Relaxed structures: amorphous Sb19Ge16Se43Te22

A learned potential made each cell by melting and quenching, and DFT then relaxed it at 0 K.

A cell of the glass, with its volume free (Ge16Sb18Se42Te22), relaxed in r2SCAN+rVV10:
98
Lattice="14.5857 0 0 0 14.5857 0 0 0 14.5857" pbc="T T T"
Te 9.242 12.058 0.09
Se 13.566 4.713 0.257
Se 12.746 10.587 0.324
Se 8.932 3.752 0.588
Se 11.012 7.489 0.715
Ge 2.06 14.341 0.736
Ge 1.232 5.283 0.795
Se 5.53 5.877 0.905
Se 0.479 12.583 0.858
Se 6.64 9.085 0.979
Se 5.622 1.91 1.248
Sb 13.332 8.365 1.486
Ge 4.416 3.925 1.625
Ge 7.908 10.819 1.956
Te 1.949 10.858 2.108
Sb 12.975 0.05 2.19
Ge 7.716 2.568 2.222
Ge 13.023 3.77 2.403
Se 8.62 0.387 2.477
Se 11.341 2.153 2.532
Sb 7.541 6.226 2.638
Se 5.97 12.141 2.659
Se 2.976 0.073 2.894
Te 11.273 12.555 3.045
Ge 1.513 4.916 3.333
Se 0.362 2.834 3.401
Se 12.137 5.639 3.568
Te 9.257 9.563 3.779
Se 3.727 4.223 3.857
Se 13.183 9.494 3.935
Ge 6.966 13.957 3.904
Se 2.661 8.563 3.983
Ge 2.2 12.637 3.992
Se 7.533 4.025 4.063
Se 6.128 6.957 4.714
Se 5.548 1.033 4.797
Ge 0.434 8.533 5.011
Sb 6.75 9.442 5.101
Sb 10.284 14.407 5.181
Ge 0.758 6.12 5.415
Te 0.001 13.039 5.359
Se 3.829 12.169 5.596
Se 8.184 12.889 5.625
Sb 11.464 4.339 5.7
Te 10.267 6.799 6.431
Sb 3.396 8.617 6.507
Te 2.013 1.436 6.756
Se 2.686 6.101 6.842
Ge 6.576 1.515 6.937
Se 8.884 1.875 6.905
Te 13.917 4.777 7.112
Se 1.007 9.528 7.109
Te 5.379 3.777 7.265
Se 11.408 13.276 7.267
Sb 1.957 13.184 7.427
Te 7.865 8.713 7.602
Sb 13.995 1.359 8.134
Te 12.167 9.796 8.083
Te 5.549 14.219 8.49
Sb 11.813 7.15 8.799
Sb 3.124 3.116 8.865
Sb 9.495 14.07 8.856
Te 6.707 10.788 9.083
Se 8.883 4.192 9.335
Te 5.711 6.848 9.445
Se 14.463 13.752 9.369
Se 11.228 0.922 10.22
Se 1.877 8.128 10.206
Se 9.806 7.846 10.409
Se 3.716 11.802 10.364
Te 4.375 1.129 10.462
Sb 13.651 10.3 10.497
Te 9.683 11.622 10.462
Te 0.317 2.316 10.699
Ge 9.785 2.648 10.942
Ge 9.392 5.646 11.146
Te 14.443 5.017 11.196
Sb 6.896 8.84 11.223
Te 4.411 5.183 11.295
Ge 2.876 9.868 11.458
Se 11.933 11.919 11.707
Ge 2.067 6.3 11.793
Se 13.106 8.226 11.938
Sb 2.154 13.254 11.944
Se 7.998 1.683 12.115
Se 11.072 4.259 12.169
Se 4.618 8.795 12.734
Se 7.836 6.18 12.825
Te 7.092 11.945 12.838
Se 1.406 10.873 12.978
Sb 11.085 9.338 13.363
Sb 6.939 3.741 13.483
Se 3.903 13.836 13.867
Te 12.746 14.568 13.956
Se 1.768 7.217 14.058
Te 0.447 1.547 14.27
Se 2.767 3.602 14.519
Sb 4.993 10.875 14.501

A cell of the glass, with its volume free (Ge16Sb20Se44Te22), relaxed in r2SCAN+rVV10:
102
Lattice="14.9765 0 0 0 14.9765 0 0 0 14.9765" pbc="T T T"
Se 0.367 4.157 0.205
Te 3.385 1.118 0.45
Se 9.977 1.337 0.631
Sb 12.753 4.03 0.594
Se 11.871 13.433 0.623
Se 6.517 3.42 0.755
Se 13.786 9.986 0.778
Se 14.869 1.118 1.021
Te 12.589 6.825 1.01
Se 4.711 12.384 1.16
Te 7.085 9.147 1.501
Sb 2.677 6.355 1.633
Sb 9.736 10.208 1.735
Se 3.562 8.764 1.989
Se 8.655 12.6 2.06
Ge 4.603 14.568 2.148
Se 0.226 12.906 2.218
Te 10.076 6.604 2.274
Ge 6.58 11.541 2.398
Ge 13.986 10.991 2.912
Se 6.673 0.208 3.127
Sb 14.676 0.2 3.368
Te 11.744 0.27 3.428
Se 9.162 2.879 3.602
Se 0.992 6.156 3.596
Te 4.052 3.333 3.805
Sb 2.593 10.475 3.791
Sb 1.266 3.576 3.964
Se 12.822 4.306 4.078
Se 12.026 11.582 4.119
Se 3.283 14.469 4.111
Se 0.25 9.469 4.201
Se 6.772 5.991 4.3
Ge 11.255 6.099 4.544
Ge 11.295 2.563 4.632
Se 5.895 11.54 4.709
Se 9.071 9.195 4.756
Ge 8.138 4.307 5.217
Sb 5.62 14.118 5.257
Se 12.698 7.782 5.439
Ge 11.249 9.689 5.428
Sb 4.471 5.504 5.501
Te 3.318 8.793 5.99
Se 9.251 13.821 6.19
Se 9.964 5.314 6.393
Se 2.301 12.468 6.373
Sb 11.776 14.475 6.367
Se 7.047 2.76 6.596
Te 1.033 4.601 6.594
Se 11.406 2.021 6.932
Sb 8.312 10.508 7.03
Se 1.745 0.94 7.132
Se 10.93 10.6 7.599
Sb 0.412 13.737 7.624
Ge 2.549 10.532 7.76
Te 5.494 4.369 7.871
Sb 1.023 7.444 8.199
Se 7.723 8.211 8.199
Ge 0.841 2.736 8.378
Ge 9.252 13.949 8.592
Sb 10.222 7.638 8.776
Se 0.52 9.933 8.841
Se 4.866 14.696 8.859
Te 3.671 7.065 9.212
Se 11.58 13.869 9.197
Se 8.322 1.009 9.347
Te 4.531 10.662 9.39
Se 13.735 2.549 9.525
Se 8.068 12.227 9.612
Ge 3.648 13.013 10.015
Se 1.254 13.188 9.967
Se 2.172 3.655 10.163
Te 9.882 5.24 10.288
Te 14.357 6.769 10.509
Sb 6.688 14.457 10.728
Se 10.023 9.054 10.984
Ge 11.39 0.586 11.107
Sb 14.785 4.078 11.393
Sb 7.63 7.987 11.475
Te 2.774 1.103 11.712
Te 5.306 2.272 11.826
Sb 2.569 6.823 11.941
Te 13.426 11.699 12.107
Se 6.697 10.295 12.241
Te 13.783 14.421 12.201
Se 9.945 13.946 12.339
Se 8.507 2.67 12.487
Sb 11.127 6.557 12.468
Te 2.16 9.511 12.559
Te 3.726 13.502 12.557
Se 11.947 4.01 13.052
Te 4.982 6.785 13.548
Ge 8.915 0.595 13.642
Te 8.681 6.812 13.943
Sb 4.757 9.585 13.893
Se 10.273 10.281 14.134
Ge 5.685 1.681 14.369
Ge 12.319 11.423 14.44
Se 6.887 14.61 14.386
Ge 12.751 0.504 14.572
Te 0.617 6.694 14.584
Sb 8.983 3.733 14.845

A cell of the glass, with its volume free (Ge16Sb18Se42Te22), relaxed in r2SCAN+rVV10:
98
Lattice="14.6846 0 0 0 14.6846 0 0 0 14.6846" pbc="T T T"
Ge 14.233 12.726 0.011
Ge 7.636 1.289 0.067
Ge 12.697 7.057 0.178
Te 10.291 6.185 0.441
Se 1.613 2.866 0.45
Te 4.903 3.262 0.878
Se 14.653 10.58 0.9
Sb 3.288 0.869 1.038
Ge 14.276 1.803 0.979
Se 6.164 14.239 0.965
Sb 10.936 14.519 1.267
Sb 12.156 10.267 1.647
Se 0.109 14.259 1.746
Se 8.605 1.996 2.188
Se 13.454 7.899 2.361
Se 8.651 8.936 2.707
Se 9.443 12.885 2.725
Ge 7.727 14.517 2.826
Sb 0.678 4.778 2.912
Se 13.644 2.815 3.028
Se 2.351 9.034 3.188
Se 3.014 0.539 3.617
Ge 11.98 6.213 3.638
Se 5.401 6.945 3.554
Sb 2.167 11.621 3.603
Se 5.387 11.064 4.037
Te 12.238 11.68 4.072
Ge 7.628 7.404 4.203
Sb 5.116 1.858 4.265
Se 2.873 4.371 4.293
Ge 4.355 8.935 4.395
Se 8.613 5.247 4.459
Sb 7.952 10.663 4.56
Se 6.65 14.455 4.912
Se 10.907 0.797 5.029
Se 13.949 5.409 5.046
Se 11.19 7.826 5.412
Te 0.241 11.546 5.469
Se 7.605 8.67 6.208
Ge 9.95 6.017 6.294
Ge 2.561 3.394 6.433
Se 0.787 1.786 6.569
Sb 12.555 14.1 6.688
Ge 10.453 2.182 6.835
Se 4.628 2.266 6.776
Te 0.452 7.229 6.83
Se 3.848 8.82 6.754
Se 3.237 13.235 6.941
Se 11.457 4.34 7.123
Te 10.725 11.893 7.137
Se 8.15 2.533 7.178
Sb 4.881 6.546 7.466
Sb 13.186 9.055 7.626
Se 6.719 11.662 7.928
Se 8.474 6.403 8.122
Sb 8.112 13.88 8.139
Sb 2.05 0.415 8.401
Te 2.624 5 8.453
Ge 4.867 13.006 8.641
Te 11.627 1.051 8.854
Se 0.136 13.354 8.889
Te 1.099 9.059 9.069
Sb 8.862 4.072 9.182
Se 11.931 7.591 9.326
Se 5.995 0.273 9.385
Sb 13.699 5.567 9.629
Ge 10.723 11.583 9.722
Se 6.281 3.91 9.764
Se 5.2 7.682 9.836
Te 9.304 9.411 9.861
Se 3.751 12.076 10.519
Se 12.773 11.346 10.848
Te 9.141 13.392 10.805
Te 0.556 2.869 10.928
Ge 5.641 5.757 11.138
Sb 13.533 13.864 11.117
Te 0.733 7.268 11.186
Sb 7.478 11.001 11.448
Se 11.856 4.892 11.473
Se 3.649 4.727 11.939
Te 3.27 0.862 12.233
Sb 5.182 13.344 12.287
Te 7.265 2.496 12.437
Ge 13.547 3.698 12.623
Se 0.773 13.037 12.681
Sb 10.088 7.895 12.776
Ge 4.732 2.879 12.984
Te 2.369 9.949 13.097
Te 7.139 6.192 13.242
Se 12.481 8.901 13.388
Te 5.994 8.676 13.827
Te 8.836 10.317 13.823
Se 9.448 0.006 13.861
Se 12.599 1.918 13.965
Te 0.01 5.542 14.128
Te 3.36 7.714 14.291
Se 11.89 12.638 14.31
Te 4.101 11.731 14.414

A cell of the glass, with its volume free (Ge16Sb20Se44Te22), relaxed in r2SCAN+rVV10:
102
Lattice="14.8337 0 0 0 14.8337 0 0 0 14.8337" pbc="T T T"
Ge 8.937 12.416 0.009
Se 2.15 10.717 0.127
Se 1.828 3.716 0.209
Se 13.351 2.167 0.351
Se 9.479 14.698 0.634
Te 11.183 4.864 0.824
Se 0.526 13.775 0.861
Sb 12.716 14.388 0.951
Ge 8.611 5.136 1.192
Se 12.798 11.32 1.519
Te 6.941 3.13 1.715
Ge 3.259 7.787 1.814
Te 8.769 10.66 1.928
Te 0.674 7.6 2.073
Sb 11.266 9.202 2.09
Te 5.195 9.546 2.14
Sb 14.715 3.477 2.247
Te 4.642 0.451 2.411
Se 4.365 5.885 2.717
Te 6.402 13.203 2.723
Te 1.389 1.29 3.072
Te 8.652 6.776 3.212
Sb 9.009 14.313 3.182
Ge 6.104 7.395 3.365
Te 12.19 2.531 3.758
Te 12.469 14.644 3.819
Te 8.313 2.152 3.908
Ge 3.183 12.077 4.027
Se 13.575 9.695 4.389
Se 12.695 6.029 4.543
Se 4.782 3.726 5.036
Sb 0.164 7.423 4.962
Te 2.572 9.481 5.148
Se 1.133 4.56 5.198
Te 0.801 12.809 5.326
Se 6.348 7.454 5.711
Ge 5.879 10.742 5.73
Se 8.224 11.56 5.887
Sb 1.528 0.674 6.005
Se 4.465 12.914 5.977
Sb 13.406 3.505 6.231
Sb 7.437 13.966 6.319
Se 10.313 8.357 6.394
Ge 12.371 9.602 6.402
Ge 3.107 4.587 6.486
Ge 11.507 6.276 6.645
Se 9.804 0.318 6.681
Ge 4.335 8.321 6.679
Sb 5.04 1.811 6.776
Se 10.555 4.151 6.83
Se 11.913 11.81 6.942
Se 14.053 1.027 7.091
Sb 2.311 11.808 7.636
Se 14.1 8.587 7.792
Se 3.299 6.529 7.876
Te 7.149 3.059 8.145
Se 5.264 9.919 8.121
Se 3.072 2.897 8.198
Se 2.693 14.245 8.634
Sb 10.016 11.383 8.71
Se 14.549 5 8.78
Se 7.032 13.712 8.88
Sb 12.66 6.808 8.997
Sb 9.115 0.423 9.196
Se 0.143 11.591 9.273
Te 8.485 6.74 9.544
Te 11.457 2.859 9.886
Se 10.856 13.473 9.975
Sb 0.434 14.012 9.978
Se 11.483 9.706 10.19
Sb 5.496 3.279 10.402
Ge 13.775 3.796 10.7
Te 6.075 6.85 10.849
Se 7.744 10.514 10.768
Se 0.824 2.484 11.173
Se 4.896 0.878 11.26
Te 2.263 5.985 11.313
Sb 9.439 8.668 11.418
Te 0.998 8.427 11.46
Se 7.883 3.404 11.735
Se 4.357 10.368 11.778
Se 2.007 13.599 12.173
Te 11.031 1.784 12.442
Se 13.27 5.304 12.51
Se 13.933 11.231 12.502
Te 13.011 14.634 12.525
Ge 6.716 5.175 12.798
Ge 10.922 4.638 13.009
Sb 6.585 10.206 13.079
Se 10.406 11.807 13.091
Ge 2.777 9.31 13.173
Sb 0.57 1.208 13.579
Sb 5.957 1.529 13.553
Se 4.895 3.983 13.776
Ge 0.809 12.318 13.799
Se 6.824 12.715 13.8
Sb 1.091 5.902 13.912
Ge 12.255 10.709 14.127
Se 7.828 6.602 14.305
Se 3.588 7.288 14.269
Se 11.83 8.399 14.466
Se 3.923 0.342 14.789

A cell of the glass, with its volume free (Ge16Sb18Se42Te22), relaxed in r2SCAN+rVV10:
98
Lattice="14.5963 0 0 0 14.5963 0 0 0 14.5963" pbc="T T T"
Se 7.126 6.302 0.02
Ge 1.135 0.921 0.069
Ge 12.171 7.202 0.135
Sb 1.285 8.567 0.08
Se 10.291 3.668 0.328
Se 13.256 9.282 0.303
Se 0.569 13.207 0.462
Se 11.785 0.025 0.707
Sb 4.133 2.49 0.863
Se 8.516 12.356 1.122
Sb 13.034 3.061 1.329
Ge 2.733 12.485 1.283
Sb 5.149 7.241 1.473
Se 1.086 2.318 1.945
Se 6.411 9.485 1.875
Sb 6.681 14.142 1.887
Te 1.506 6.521 2.199
Te 2.376 10.1 2.249
Te 10.617 6.968 2.3
Se 8.904 1.101 2.425
Sb 7.566 3.464 2.72
Se 3.303 14.009 2.96
Te 10.511 9.762 3.227
Sb 13.206 10.408 3.601
Se 5.587 2.071 3.665
Se 6.153 6.144 3.723
Te 11.446 12.723 3.735
Se 12.982 4.068 3.851
Ge 12.471 6.357 4.147
Te 6.726 12.495 4.245
Te 0.181 7.672 4.322
Te 4.138 11.62 4.568
Sb 3.857 5.487 4.668
Te 0.568 13.658 4.712
Se 8.457 3.914 5.234
Sb 10.554 2.175 5.498
Te 5.568 9.374 5.635
Te 8.7 14.581 5.568
Se 1.737 2.238 6.014
Ge 6.639 2.163 5.984
Te 12.604 13.871 6.007
Te 3.282 7.949 6.051
Se 11.339 6.506 6.242
Se 13.265 10.018 6.226
Se 9.272 9.873 6.598
Se 5.065 4.441 6.825
Se 4.305 14.338 6.849
Ge 1.912 14.586 6.8
Ge 11.372 8.808 7.048
Te 13.38 2.481 7.444
Ge 3.014 3.495 7.586
Se 1.448 5.254 7.807
Ge 8.119 13.87 8.023
Se 6.66 11.997 8.075
Te 10.691 2.566 8.242
Se 3.11 10.881 8.214
Se 0.629 8.271 8.769
Sb 0.677 11.054 8.94
Se 10.224 13.101 8.862
Se 6.371 8.534 9.033
Sb 8.435 10.313 9.044
Ge 4.653 0.58 9.077
Te 0.643 14.262 9.079
Te 7.169 1.382 9.27
Te 8.817 5.425 9.321
Se 11.556 8.976 9.369
Se 12.656 5.511 9.649
Se 3.375 2.516 9.709
Sb 0.121 3.953 9.683
Sb 2.984 7.373 9.708
Sb 3.923 9.961 10.697
Sb 13.662 7.625 10.801
Se 4.363 13.588 10.762
Sb 7.331 7.093 11.012
Ge 9.891 13.683 11.135
Se 5.366 5.369 11.167
Se 8.817 3.937 11.395
Ge 2.004 13.784 11.418
Se 11.169 1.053 11.555
Te 1.499 6.107 11.736
Te 1.37 10.985 11.727
Se 7.676 13.831 11.956
Se 10.708 11.84 12.427
Sb 11.189 4.447 12.529
Se 7.541 10.012 12.819
Se 10.68 7.023 12.884
Sb 12.828 14.239 12.992
Se 14.238 1.879 13.058
Se 4.171 8.515 13.374
Ge 8.498 12.088 13.39
Se 3.196 0.992 13.53
Ge 5.662 4.836 13.476
Se 6.37 2.607 13.978
Te 4.667 12.504 14.067
Te 13.854 5.27 14.303
Ge 5.658 10.089 14.308
Ge 9.688 1.188 14.515
Se 3.475 4.812 14.458

A cell of the glass, with its volume free (Ge16Sb20Se44Te22), relaxed in r2SCAN+rVV10:
102
Lattice="14.8536 0 0 0 14.8536 0 0 0 14.8536" pbc="T T T"
Se 9.4 14.571 0.016
Ge 3.912 9.276 0.103
Ge 10.539 9.754 0.138
Se 2.237 7.602 0.269
Se 13.744 4.879 0.425
Se 2.494 3.888 0.511
Se 5.872 5.924 0.674
Te 10.785 7.263 0.721
Se 12.729 1.07 0.93
Se 8.556 10.825 0.991
Te 12.533 11.082 1.141
Ge 3.544 5.894 1.24
Ge 7.367 14.805 1.279
Se 6.836 2.21 1.477
Te 1.259 11.093 2.139
Te 5.346 9.275 2.263
Sb 9.145 3.118 2.396
Sb 4.906 12.525 2.463
Sb 10.815 12.79 2.638
Se 3.397 14.746 2.846
Sb 3.305 3.133 3.106
Te 14.412 6.897 3.196
Ge 11.786 7.741 3.25
Se 7.201 13.551 3.306
Se 0.794 2.651 3.537
Se 3.515 5.725 3.591
Se 8.437 7.966 3.744
Sb 2.905 9.563 3.793
Se 13.009 13.905 3.761
Sb 12.262 1.561 3.938
Se 7.447 4.398 3.873
Se 11.241 5.377 4.004
Se 9.697 1.17 4.067
Ge 9.075 5.927 4.703
Te 0.074 10.848 4.898
Te 10.737 11.043 4.868
Te 4.36 11.577 5.227
Ge 14.701 8.283 5.322
Sb 4.03 14.76 5.339
Sb 7.794 9.859 5.491
Sb 0.927 2.489 6.196
Te 3.805 2.83 6.175
Te 1.361 14.513 6.296
Se 12.7 1.564 6.535
Se 1.747 7.281 6.474
Te 10.063 13.258 6.55
Se 12.752 8.418 6.749
Sb 12.841 13.831 6.904
Sb 6.744 4.336 6.982
Se 6.053 8.218 6.972
Se 9.13 5.456 7.074
Se 9.549 9.193 7.317
Se 7.02 12.182 7.37
Te 6.927 1.542 7.48
Te 1.456 11.236 8.298
Ge 1.744 8.66 8.381
Se 13.487 4.835 8.453
Sb 5.221 10.541 8.573
Ge 13.168 7.164 8.695
Sb 7.902 7.691 8.743
Te 9.255 0.733 8.777
Te 3.19 14.089 8.861
Sb 8.916 11.596 9.051
Se 5.939 5.18 9.345
Se 0.935 2.282 9.409
Se 12.584 14.821 9.387
Sb 0.919 4.94 9.726
Se 12.592 10.977 9.82
Sb 3.491 1.94 9.914
Se 3.555 8.462 9.921
Se 0.141 7.923 9.997
Se 9.821 4.285 10.127
Se 11.361 7.56 10.248
Se 7.116 9.896 10.305
Te 7.998 13.93 10.607
Te 4.49 12.455 10.921
Ge 13.065 13.051 10.871
Ge 7.611 4.563 10.951
Sb 2.222 10.713 11.048
Ge 12.148 9.424 11.578
Te 0.765 13.561 11.558
Sb 10.021 2.226 11.777
Te 7.191 2.305 12.108
Se 0.267 4.906 12.233
Se 4.116 5.135 12.238
Se 7.882 6.458 12.372
Se 13.739 1.942 12.455
Te 3.203 1.285 12.602
Se 10.069 9.922 12.614
Se 11.694 13.381 12.779
Sb 12.942 6.188 13.117
Se 5.296 8.93 13.061
Ge 5.669 6.567 13.248
Te 13.982 8.907 13.346
Sb 8.251 12.487 13.787
Ge 13.328 14.833 13.75
Ge 4.607 3.281 13.897
Se 10.485 3.741 13.879
Se 0.357 13.429 14.079
Ge 12.683 2.983 14.347
Te 5.725 13.687 14.449
Se 2.859 11.329 14.684
